Relaxed structures: Fm-3m Pt(111) on Pm-3n V3Si(100)

10 cells of Pt(111) on 3 of V3Si(100), with [1-21] along [010]; the film is strained by +0.8% and −3.0% in the plane and +1.7% along its normal. The learned potential PET-MAD placed the film on the substrate, for up to three pairs of terminations. DFT then relaxed up to 6 Å on each side of the interface, with the rest of the substrate held and the rest of the film rigid, and the same atoms of each slab alone.

The interface (Pt60Si15V45), relaxed in r2SCAN+rVV10:
120
Lattice="4.6735 0 0 0 14.0204 0 0 0 38.4" pbc="T T F"
V 4.671 2.335 7.271
V 4.671 7.009 7.271
V 4.671 11.682 7.271
Si 4.673 0.001 8.362
V 2.336 1.22 8.414
V 2.337 3.453 8.403
Si 4.673 4.674 8.362
V 2.336 5.894 8.414
V 2.337 8.127 8.403
Si 4.673 9.348 8.362
V 2.336 10.567 8.414
V 2.337 12.8 8.403
V 0.002 2.338 9.408
V 0.002 7.012 9.408
V 0.002 11.685 9.408
V 1.18 0.002 10.68
V 3.498 0.002 10.68
Si 2.338 2.34 10.708
V 1.18 4.676 10.68
V 3.498 4.676 10.68
Si 2.338 7.013 10.708
V 1.18 9.349 10.68
V 3.498 9.349 10.68
Si 2.338 11.686 10.708
V 0.002 2.337 11.845
V 0.002 7.01 11.845
V 0.002 11.684 11.845
Si 0.028 0.001 13.004
V 2.362 1.172 12.988
V 2.331 3.515 12.991
Si 4.664 4.683 13.018
V 2.326 5.851 13.014
V 2.325 8.17 13.014
Si 4.663 9.339 13.018
V 2.33 10.506 12.991
V 2.362 12.85 12.987
V 0.02 2.342 14.169
V 4.642 7.011 14.215
V 0.02 11.679 14.168
V 1.251 0 15.313
V 3.576 0 15.347
Si 2.363 2.339 15.257
Si 2.296 7.01 15.319
Si 2.362 11.681 15.256
V 1.139 4.673 15.368
V 3.469 4.689 15.352
V 1.137 9.347 15.369
V 3.467 9.331 15.352
V 0.047 2.324 16.618
V 0.045 11.695 16.618
V 4.585 7.01 16.695
V 2.547 1.154 17.475
V 2.235 3.479 17.492
V 2.23 10.54 17.491
V 2.548 12.865 17.474
Si 0.218 -0.001 17.614
Si 4.576 4.624 17.63
V 2.24 5.818 17.557
V 2.236 8.201 17.557
Si 4.572 9.396 17.631
Pt 1.177 1.437 19.527
Pt 3.587 2.79 19.487
Pt 3.588 11.217 19.485
Pt 1.177 12.569 19.524
Pt 1.251 7.003 19.622
Pt 3.516 14.014 19.629
Pt 1.258 4.236 19.683
Pt 3.61 5.622 19.661
Pt 3.611 8.383 19.659
Pt 1.26 9.769 19.682
Pt 2.808 1.401 21.93
Pt 0.477 2.789 21.95
Pt 0.477 11.214 21.949
Pt 2.808 12.601 21.928
Pt 0.481 14.011 21.933
Pt 2.83 4.188 21.977
Pt 0.485 5.602 22.037
Pt 2.817 7.002 21.997
Pt 0.485 8.401 22.037
Pt 2.831 9.815 21.977
Pt 4.391 1.382 24.259
Pt 2.055 2.78 24.27
Pt 4.394 4.175 24.289
Pt 2.06 5.588 24.302
Pt 4.389 7.001 24.303
Pt 2.06 8.413 24.302
Pt 4.394 9.826 24.289
Pt 2.055 11.221 24.27
Pt 4.391 12.619 24.259
Pt 2.055 14.01 24.259
Pt 1.278 1.392 26.566
Pt 3.614 2.794 26.566
Pt 1.278 4.196 26.566
Pt 3.614 5.598 26.566
Pt 1.278 7 26.566
Pt 3.614 8.402 26.566
Pt 1.278 9.804 26.566
Pt 3.614 11.206 26.566
Pt 1.278 12.608 26.566
Pt 3.614 14.01 26.566
Pt 2.842 1.391 28.853
Pt 0.505 2.793 28.853
Pt 2.842 4.195 28.853
Pt 0.505 5.597 28.853
Pt 2.842 6.999 28.853
Pt 0.505 8.401 28.853
Pt 2.842 9.803 28.853
Pt 0.505 11.205 28.853
Pt 2.842 12.607 28.853
Pt 0.505 14.009 28.853
Pt 4.402 1.393 31.18
Pt 2.065 2.795 31.18
Pt 4.402 4.197 31.18
Pt 2.065 5.599 31.18
Pt 4.402 7.001 31.18
Pt 2.065 8.403 31.18
Pt 4.402 9.805 31.18
Pt 2.065 11.207 31.18
Pt 4.402 12.61 31.18
Pt 2.065 14.011 31.18

The strained slab of Fm-3m Pt(111) alone (Pt60), relaxed in r2SCAN+rVV10:
60
Lattice="4.6735 0 0 0 14.0204 0 0 0 25.6" pbc="T T F"
Pt 3.549 0.017 7.08
Pt 1.212 1.419 7.08
Pt 3.549 2.821 7.08
Pt 1.212 4.223 7.08
Pt 3.549 5.625 7.08
Pt 1.212 7.027 7.08
Pt 3.549 8.429 7.08
Pt 1.212 9.831 7.081
Pt 3.549 11.233 7.081
Pt 1.212 12.635 7.081
Pt 0.47 0.001 9.382
Pt 2.807 1.403 9.382
Pt 0.47 2.805 9.382
Pt 2.807 4.207 9.382
Pt 0.47 5.609 9.382
Pt 2.807 7.011 9.382
Pt 0.47 8.413 9.382
Pt 2.807 9.815 9.382
Pt 0.471 11.217 9.382
Pt 2.807 12.619 9.382
Pt 4.407 1.389 11.661
Pt 2.07 2.791 11.661
Pt 4.407 4.193 11.661
Pt 2.07 5.595 11.661
Pt 4.407 6.997 11.662
Pt 2.07 8.399 11.662
Pt 4.407 9.801 11.662
Pt 2.07 11.203 11.662
Pt 4.407 12.605 11.662
Pt 2.07 14.007 11.661
Pt 1.313 1.381 13.942
Pt 3.649 2.783 13.942
Pt 1.313 4.185 13.942
Pt 3.649 5.587 13.942
Pt 1.313 6.989 13.942
Pt 3.649 8.392 13.942
Pt 1.313 9.793 13.942
Pt 3.649 11.195 13.942
Pt 1.313 12.598 13.942
Pt 3.649 14 13.942
Pt 2.877 1.38 16.229
Pt 0.541 2.782 16.229
Pt 2.877 4.184 16.229
Pt 0.541 5.586 16.229
Pt 2.877 6.988 16.229
Pt 0.541 8.39 16.229
Pt 2.877 9.792 16.229
Pt 0.541 11.194 16.229
Pt 2.877 12.596 16.229
Pt 0.541 13.998 16.229
Pt 4.437 1.383 18.556
Pt 2.1 2.785 18.556
Pt 4.437 4.187 18.556
Pt 2.1 5.589 18.556
Pt 4.437 6.991 18.556
Pt 2.1 8.393 18.556
Pt 4.437 9.795 18.556
Pt 2.1 11.197 18.556
Pt 4.437 12.599 18.556
Pt 2.1 14.001 18.556

The interface (Pt60Si15V45), relaxed in r2SCAN+rVV10:
120
Lattice="4.6735 0 0 0 14.0204 0 0 0 38.4" pbc="T T F"
Si 2.333 2.335 7.366
V 1.043 4.669 7.385
V 3.626 4.669 7.387
Si 2.333 7.008 7.366
V 1.043 9.342 7.385
V 3.626 9.343 7.387
Si 2.333 11.682 7.366
V 1.043 14.016 7.385
V 3.626 14.016 7.387
V 4.672 2.336 8.348
V 4.672 7.01 8.348
V 4.672 11.683 8.348
V 2.332 1.154 9.636
V 2.335 3.516 9.633
V 2.332 5.828 9.636
V 2.335 8.189 9.633
V 2.332 10.501 9.636
V 2.335 12.863 9.633
Si 4.671 4.672 9.664
Si 4.671 9.345 9.664
Si 4.671 14.019 9.664
V 0.001 2.336 10.76
V 0.001 7.009 10.76
V 0.001 11.683 10.76
V 1.168 0 11.938
V 3.505 0 11.938
Si 2.337 2.337 11.938
V 1.168 4.673 11.938
V 3.505 4.673 11.938
Si 2.337 7.01 11.938
V 1.168 9.347 11.938
V 3.505 9.347 11.938
Si 2.337 11.684 11.938
V 0.003 2.334 13.095
V 0.004 7 13.129
V 0 11.655 13.103
V 2.34 1.149 14.227
Si 4.672 13.999 14.226
V 2.354 3.485 14.272
Si 0.02 4.664 14.28
V 2.355 5.849 14.305
V 2.35 8.144 14.322
Si 0.011 9.325 14.315
V 2.347 10.492 14.274
V 2.335 12.818 14.267
V 0.015 2.287 15.496
V 0.003 11.693 15.516
V 0.03 6.982 15.563
Si 2.355 2.269 16.445
Si 2.339 11.643 16.479
V 1.139 13.995 16.497
V 3.511 13.977 16.506
V 1.194 4.622 16.595
V 3.559 4.623 16.595
Si 2.371 6.979 16.567
V 1.174 9.315 16.651
V 3.544 9.322 16.666
V 0.05 2.309 17.913
V 0.004 11.724 17.985
V 0.044 6.98 18.054
Pt 2.402 5.638 18.644
Pt 2.255 13.166 18.559
Pt 2.391 3.055 18.667
Pt 2.363 10.662 18.699
Pt 2.368 8.133 18.773
Pt 4.578 0.125 18.994
Pt 0.075 4.562 19.1
Pt 0.039 9.377 19.117
Pt 2.118 1.022 20.217
Pt 4.264 11.823 20.511
Pt 4.472 2.314 20.566
Pt 4.385 6.951 20.596
Pt 2.074 5.595 21.295
Pt 1.981 10.676 21.371
Pt 2.001 8.107 21.562
Pt 4.32 9.425 21.824
Pt 2.141 3.028 21.856
Pt 4.443 4.547 21.892
Pt 1.493 13.101 21.898
Pt 3.856 0.182 21.979
Pt 3.029 7.223 23.949
Pt 0.637 11.354 23.894
Pt 2.964 1.65 24.037
Pt 0.675 5.859 24.021
Pt 2.964 10.017 24.046
Pt 0.679 0.24 24.147
Pt 0.606 3.04 24.061
Pt 2.952 4.47 24.09
Pt 0.692 8.565 24.08
Pt 3.027 12.76 24.094
Pt 2.199 0.183 26.355
Pt 4.535 1.585 26.355
Pt 2.199 2.987 26.355
Pt 4.535 4.389 26.355
Pt 2.199 5.791 26.355
Pt 4.535 7.193 26.355
Pt 2.199 8.595 26.355
Pt 4.535 9.997 26.355
Pt 2.199 11.399 26.355
Pt 4.535 12.801 26.355
Pt 3.763 0.182 28.642
Pt 1.427 1.584 28.642
Pt 3.763 2.986 28.642
Pt 1.427 4.388 28.642
Pt 3.763 5.79 28.642
Pt 1.427 7.192 28.642
Pt 3.763 8.594 28.642
Pt 1.427 9.996 28.642
Pt 3.763 11.398 28.642
Pt 1.427 12.8 28.642
Pt 0.65 0.184 30.968
Pt 2.986 1.586 30.968
Pt 0.65 2.988 30.968
Pt 2.986 4.39 30.968
Pt 0.65 5.792 30.968
Pt 2.986 7.194 30.968
Pt 0.65 8.597 30.968
Pt 2.986 9.999 30.968
Pt 0.65 11.401 30.968
Pt 2.986 12.803 30.968
